Relaxed structures from a DFT study of C in place of N at the 180° domain wall on (21-30) in wurtzite AlN

They can include metastable forms and reference structures, such as a clean host or a free molecule. Learned potentials proposed many of the starting structures, and made any amorphous part.

The defect with the wall at one place (Al108CN107, charge -1), relaxed in r2SCAN+rVV10:
216
Lattice="9.6921 0 0 0 8.5401 0 0 3.0522 28.6031" pbc="T T T"
N 2.541 0.25 0.384
N 7.387 0.25 0.384
Al 4.473 0.261 0.39
Al 9.319 0.261 0.39
N 0.117 2.07 0.736
Al 2.049 2.058 0.741
N 4.963 2.07 0.736
Al 6.895 2.058 0.741
N 2.539 5.747 1.442
N 7.385 5.747 1.442
Al 4.473 5.75 1.452
Al 9.319 5.75 1.452
N 0.13 7.572 1.779
Al 2.031 7.567 1.775
N 4.976 7.572 1.78
Al 6.877 7.567 1.775
N 2.552 2.694 2.483
Al 4.454 2.692 2.482
N 7.398 2.694 2.482
Al 9.3 2.692 2.482
N 0.129 4.518 2.834
Al 2.032 4.523 2.833
N 4.975 4.518 2.834
Al 6.878 4.523 2.833
N 2.55 8.183 3.535
Al 4.454 8.184 3.544
N 7.395 8.183 3.534
Al 9.3 8.184 3.543
N 0.127 1.472 3.887
Al 2.032 1.471 3.896
N 4.973 1.472 3.887
Al 6.878 1.471 3.895
N 2.55 5.131 4.591
Al 4.455 5.13 4.601
N 7.396 5.131 4.59
Al 9.301 5.13 4.6
N 0.127 6.96 4.938
Al 2.033 6.962 4.949
N 4.972 6.96 4.94
Al 6.879 6.962 4.947
N 2.55 2.082 5.647
N 7.396 2.082 5.646
Al 4.455 2.081 5.655
Al 9.302 2.081 5.654
N 0.127 3.91 5.996
Al 2.032 3.911 6.008
N 4.973 3.91 5.997
Al 6.879 3.911 6.007
N 2.55 7.572 6.699
Al 4.455 7.57 6.71
N 7.395 7.572 6.696
Al 9.302 7.571 6.707
N 0.127 0.861 7.05
Al 2.032 0.861 7.065
N 4.973 0.86 7.052
Al 6.879 0.861 7.063
N 2.55 4.52 7.757
Al 4.455 4.519 7.769
N 7.396 4.521 7.755
Al 9.302 4.521 7.768
N 4.972 6.349 8.104
N 0.128 6.35 8.096
Al 2.033 6.351 8.12
Al 6.878 6.351 8.114
N 2.55 1.471 8.812
Al 4.456 1.47 8.826
N 7.395 1.471 8.81
Al 9.302 1.472 8.824
N 0.125 3.3 9.162
Al 2.03 3.301 9.181
N 4.974 3.299 9.163
Al 6.881 3.301 9.179
N 2.552 6.961 9.864
Al 4.454 6.958 9.88
N 7.395 6.962 9.854
Al 9.303 6.96 9.869
N 0.127 8.787 10.209
Al 2.033 8.788 10.233
N 4.973 8.788 10.22
Al 6.879 8.786 10.229
N 2.548 3.909 10.927
Al 4.452 3.909 10.938
N 7.399 3.91 10.925
Al 9.309 3.915 10.948
N 0.129 5.751 11.248
Al 2.033 5.743 11.299
N 4.974 5.735 11.266
Al 6.876 5.743 11.278
N 2.553 9.395 11.981
Al 4.454 9.4 11.997
N 7.394 9.396 11.972
Al 9.304 9.399 11.986
N 0.129 2.669 12.319
N 4.973 2.688 12.326
Al 6.875 2.679 12.336
Al 2.032 2.688 12.354
N 2.588 6.35 13.035
N 7.364 6.375 13.005
Al 9.286 6.354 13.042
Al 4.487 6.342 13.057
N 0.128 8.199 13.381
Al 2.031 8.161 13.393
N 4.973 8.191 13.404
Al 6.875 8.178 13.391
N 7.366 3.242 14.092
N 2.588 3.284 14.101
Al 4.486 3.306 14.114
Al 9.285 3.28 14.111
C 0.052 5.124 14.461
Al 1.987 5.124 14.465
N 5.037 5.125 14.454
Al 6.988 5.12 14.46
N 2.549 8.777 15.162
Al 4.447 8.794 15.172
N 7.402 8.766 15.163
Al 9.308 8.769 15.169
N 0.113 2.037 15.51
Al 6.896 2.047 15.49
Al 2.044 2.068 15.48
N 4.963 2.065 15.515
N 2.594 5.754 16.215
Al 4.521 5.758 16.195
Al 9.291 5.76 16.219
N 7.334 5.749 16.268
Al 2.048 7.541 16.55
N 0.114 7.575 16.598
N 4.965 7.586 16.573
Al 6.89 7.558 16.564
Al 0.212 2.707 17.322
N 2.148 2.694 17.329
Al 5.068 2.695 17.333
N 6.997 2.677 17.338
Al 2.656 4.504 17.668
N 4.588 4.501 17.699
Al 7.474 4.492 17.7
N 9.398 4.501 17.726
Al 0.223 8.195 18.399
N 2.157 8.188 18.4
Al 5.057 8.193 18.396
N 6.992 8.19 18.409
Al 2.655 10.011 18.711
N 4.556 10.014 18.741
Al 7.51 10.004 18.72
N 9.409 10.015 18.743
Al 0.236 5.129 19.429
N 2.142 5.133 19.438
Al 5.081 5.13 19.43
N 6.979 5.133 19.46
Al 2.658 6.963 19.774
N 4.56 6.958 19.796
Al 7.505 6.962 19.779
N 9.408 6.96 19.799
Al 0.235 10.627 20.488
N 2.14 10.624 20.495
Al 5.08 10.625 20.488
N 6.986 10.624 20.499
Al 2.656 3.912 20.836
Al 7.505 3.912 20.845
N 4.561 3.911 20.853
N 9.41 3.913 20.86
Al 0.235 7.571 21.545
Al 5.081 7.571 21.543
N 2.14 7.571 21.553
N 6.986 7.572 21.556
Al 2.656 9.402 21.89
N 4.563 9.401 21.904
Al 7.503 9.402 21.893
N 9.409 9.402 21.905
Al 0.235 4.522 22.603
N 2.14 4.523 22.609
Al 5.079 4.521 22.6
N 6.985 4.522 22.613
Al 2.657 6.352 22.95
N 4.563 6.351 22.96
Al 7.503 6.352 22.952
N 9.409 6.351 22.962
Al 0.233 10.012 23.657
N 2.14 10.013 23.663
Al 5.079 10.011 23.656
N 6.986 10.013 23.665
Al 2.658 3.303 24.005
N 4.562 3.301 24.016
Al 7.504 3.302 24.007
N 9.409 3.301 24.018
Al 0.234 6.962 24.711
N 2.14 6.961 24.719
Al 5.08 6.962 24.71
N 6.986 6.961 24.72
Al 2.658 8.789 25.059
N 4.563 8.79 25.07
Al 7.504 8.789 25.061
N 9.409 8.79 25.071
Al 0.234 3.91 25.773
N 2.138 3.915 25.772
Al 5.08 3.909 25.773
N 6.983 3.915 25.773
Al 2.658 5.741 26.124
N 4.561 5.739 26.123
Al 7.504 5.741 26.124
N 9.407 5.739 26.124
Al 0.236 9.406 26.83
N 2.136 9.401 26.825
Al 5.081 9.406 26.83
N 6.982 9.401 26.826
Al 2.639 11.223 27.154
N 4.574 11.225 27.164
Al 7.485 11.223 27.154
N 9.42 11.225 27.165
Al 0.217 6.375 27.865
N 2.149 6.363 27.87
Al 5.063 6.375 27.865
N 6.995 6.363 27.87
Al 2.64 8.172 28.215
N 4.572 8.183 28.222
Al 7.486 8.172 28.215
N 9.418 8.183 28.222

The defect with the wall at one place (Al108CN107, charge -1), relaxed in r2SCAN+rVV10:
216
Lattice="9.6921 0 0 0 8.5401 0 0 3.0522 28.6031" pbc="T T T"
N 2.541 0.25 0.384
Al 4.473 0.261 0.39
N 7.387 0.25 0.384
Al 9.319 0.261 0.39
N 0.117 2.07 0.736
Al 2.05 2.058 0.741
N 4.963 2.07 0.736
Al 6.895 2.058 0.74
N 2.539 5.747 1.442
N 7.385 5.747 1.442
Al 4.474 5.75 1.452
Al 9.319 5.75 1.452
N 0.13 7.572 1.779
Al 2.031 7.567 1.775
N 4.976 7.572 1.78
Al 6.877 7.567 1.775
N 2.552 2.694 2.483
Al 4.454 2.692 2.482
N 7.398 2.694 2.482
Al 9.3 2.692 2.482
N 0.129 4.518 2.834
Al 2.032 4.523 2.834
N 4.975 4.518 2.834
Al 6.878 4.523 2.833
N 2.55 8.183 3.535
Al 4.454 8.184 3.545
N 7.396 8.183 3.534
Al 9.3 8.184 3.544
N 0.127 1.472 3.887
Al 2.033 1.471 3.896
N 4.973 1.472 3.888
Al 6.878 1.471 3.895
N 2.55 5.131 4.592
Al 4.455 5.13 4.601
N 7.396 5.131 4.591
Al 9.301 5.13 4.6
N 0.127 6.96 4.938
Al 2.033 6.962 4.949
N 4.973 6.96 4.94
Al 6.879 6.962 4.947
N 2.55 2.082 5.647
N 7.396 2.082 5.646
Al 4.455 2.081 5.655
Al 9.302 2.081 5.654
N 0.127 3.91 5.996
Al 2.033 3.911 6.008
N 4.973 3.91 5.998
Al 6.879 3.911 6.007
N 2.55 7.572 6.699
Al 4.455 7.57 6.711
N 7.396 7.572 6.696
Al 9.302 7.571 6.707
N 0.127 0.861 7.05
Al 2.033 0.861 7.065
N 4.973 0.86 7.052
Al 6.879 0.861 7.063
N 2.55 4.52 7.758
Al 4.455 4.519 7.769
N 7.396 4.521 7.755
Al 9.302 4.521 7.768
N 4.972 6.349 8.104
N 0.128 6.35 8.096
Al 2.033 6.351 8.12
Al 6.878 6.351 8.114
N 2.55 1.472 8.812
Al 4.456 1.47 8.826
N 7.395 1.471 8.81
Al 9.302 1.472 8.824
N 0.125 3.3 9.162
Al 2.03 3.301 9.181
N 4.974 3.299 9.163
Al 6.882 3.301 9.18
N 2.552 6.961 9.864
Al 4.454 6.958 9.881
N 7.395 6.962 9.854
Al 9.303 6.96 9.869
N 0.127 8.787 10.209
Al 2.033 8.788 10.233
N 4.973 8.787 10.22
Al 6.878 8.786 10.228
N 2.548 3.909 10.928
Al 4.452 3.91 10.938
N 7.399 3.91 10.926
Al 9.309 3.916 10.948
N 0.129 5.752 11.248
Al 2.033 5.744 11.299
N 4.974 5.735 11.267
Al 6.876 5.743 11.278
N 2.553 9.394 11.98
Al 4.453 9.399 11.996
N 7.394 9.396 11.971
Al 9.304 9.399 11.985
N 0.129 2.667 12.317
N 4.973 2.687 12.325
Al 6.875 2.678 12.338
Al 2.033 2.686 12.356
N 2.588 6.351 13.037
N 7.362 6.378 13.004
Al 9.285 6.354 13.043
Al 4.489 6.341 13.062
N 0.127 8.2 13.381
Al 2.032 8.164 13.395
N 4.974 8.193 13.403
Al 6.875 8.183 13.392
N 7.362 3.239 14.093
N 2.588 3.279 14.102
Al 4.488 3.308 14.109
Al 9.285 3.281 14.103
C 0.049 5.124 14.462
Al 1.985 5.119 14.454
N 5.034 5.127 14.462
Al 6.993 5.12 14.455
N 2.549 8.779 15.163
Al 4.45 8.786 15.171
N 7.4 8.772 15.164
Al 9.308 8.764 15.168
N 0.128 2.04 15.523
Al 2.028 2.074 15.506
N 4.975 2.068 15.531
Al 6.876 2.058 15.517
N 2.59 5.735 16.234
Al 4.485 5.738 16.217
Al 9.282 5.741 16.239
N 7.365 5.746 16.274
Al 2.047 7.543 16.547
N 0.113 7.572 16.595
N 4.961 7.573 16.57
Al 6.892 7.558 16.558
N 2.534 2.696 17.269
Al 4.466 2.711 17.26
N 7.391 2.693 17.27
Al 9.327 2.715 17.25
Al 2.046 4.514 17.602
N 4.964 4.509 17.639
Al 6.892 4.502 17.621
N 0.115 4.516 17.663
Al 0.223 8.196 18.394
N 2.155 8.179 18.399
Al 5.058 8.194 18.389
N 6.99 8.185 18.403
Al 2.636 9.989 18.737
Al 7.493 9.989 18.738
N 4.567 10.002 18.751
N 9.422 10.003 18.754
Al 0.222 5.138 19.46
N 2.157 5.138 19.461
Al 5.058 5.138 19.453
N 6.992 5.136 19.466
Al 2.661 6.956 19.774
N 4.561 6.963 19.796
Al 7.506 6.956 19.773
N 9.406 6.963 19.8
Al 0.236 10.626 20.483
N 2.138 10.625 20.498
Al 5.082 10.623 20.48
N 6.984 10.625 20.497
Al 2.658 3.914 20.834
Al 7.504 3.914 20.836
N 4.56 3.907 20.854
N 9.407 3.909 20.86
Al 0.235 7.575 21.546
Al 5.082 7.574 21.544
N 2.141 7.574 21.554
N 6.986 7.574 21.554
Al 2.657 9.402 21.894
N 4.563 9.403 21.904
Al 7.504 9.402 21.894
N 9.409 9.404 21.907
Al 0.235 4.521 22.605
N 2.14 4.522 22.61
Al 5.081 4.52 22.602
N 6.985 4.522 22.611
Al 2.657 6.352 22.949
Al 7.503 6.352 22.949
N 4.563 6.351 22.959
N 9.409 6.351 22.961
Al 0.233 10.012 23.657
N 2.14 10.013 23.664
Al 5.079 10.012 23.656
N 6.986 10.013 23.664
Al 2.658 3.303 24.006
N 4.563 3.302 24.016
Al 7.504 3.303 24.006
N 9.409 3.302 24.018
Al 0.234 6.962 24.711
N 2.14 6.961 24.718
Al 5.08 6.962 24.71
N 6.986 6.961 24.719
Al 2.658 8.789 25.06
N 4.563 8.79 25.07
Al 7.504 8.789 25.06
N 9.409 8.79 25.071
Al 0.234 3.91 25.774
N 2.138 3.915 25.773
Al 5.08 3.91 25.773
N 6.983 3.915 25.773
Al 2.658 5.741 26.124
N 4.561 5.739 26.123
Al 7.504 5.741 26.124
N 9.407 5.739 26.124
Al 0.236 9.406 26.83
N 2.136 9.401 26.826
Al 5.082 9.406 26.83
N 6.982 9.401 26.826
Al 2.639 11.223 27.154
N 4.574 11.225 27.164
Al 7.485 11.223 27.154
N 9.42 11.225 27.165
Al 0.217 6.375 27.865
N 2.149 6.363 27.87
Al 5.063 6.375 27.865
N 6.995 6.363 27.87
Al 2.64 8.172 28.215
N 4.572 8.183 28.222
Al 7.486 8.172 28.215
N 9.418 8.183 28.222
